Relaxed crystal structures

Ir5Pt (P4/mmm), relaxed in r2SCAN:
{"group": "P4/mmm", "cell": {"a": 2.727, "c": 11.614}, "sites": [["Ir", "1a", 0, 0, 0], ["Ir", "2g", 0, 0, 0.3269], ["Ir", "2h", 0.5, 0.5, 0.1662], ["Pt", "1d", 0.5, 0.5, 0.5]]}

Sc2Ir3Al (Cmmm), relaxed in PBEsol:
{"group": "Cmmm", "cell": {"a": 4.396, "b": 13.18, "c": 3.153}, "sites": [["Sc", "4i", 0, 0.3356, 0], ["Ir", "2c", 0.5, 0, 0.5], ["Ir", "4j", 0, 0.1614, 0.5], ["Al", "2a", 0, 0, 0]]}

Ir4AgB3 (Pmmm), relaxed in r2SCAN:
{"group": "Pmmm", "cell": {"a": 2.805, "b": 2.831, "c": 24.072}, "sites": [["Ir", "2q", 0, 0, 0.3049], ["Ir", "2r", 0, 0.5, 0.4096], ["Ir", "2s", 0.5, 0, 0.1983], ["Ir", "2t", 0.5, 0.5, 0.091], ["Ag", "1a", 0, 0, 0], ["Ag", "1d", 0.5, 0, 0.5], ["B", "2q", 0, 0, 0.1251], ["B", "2r", 0, 0.5, 0.2399], ["B", "2s", 0.5, 0, 0.3732]]}
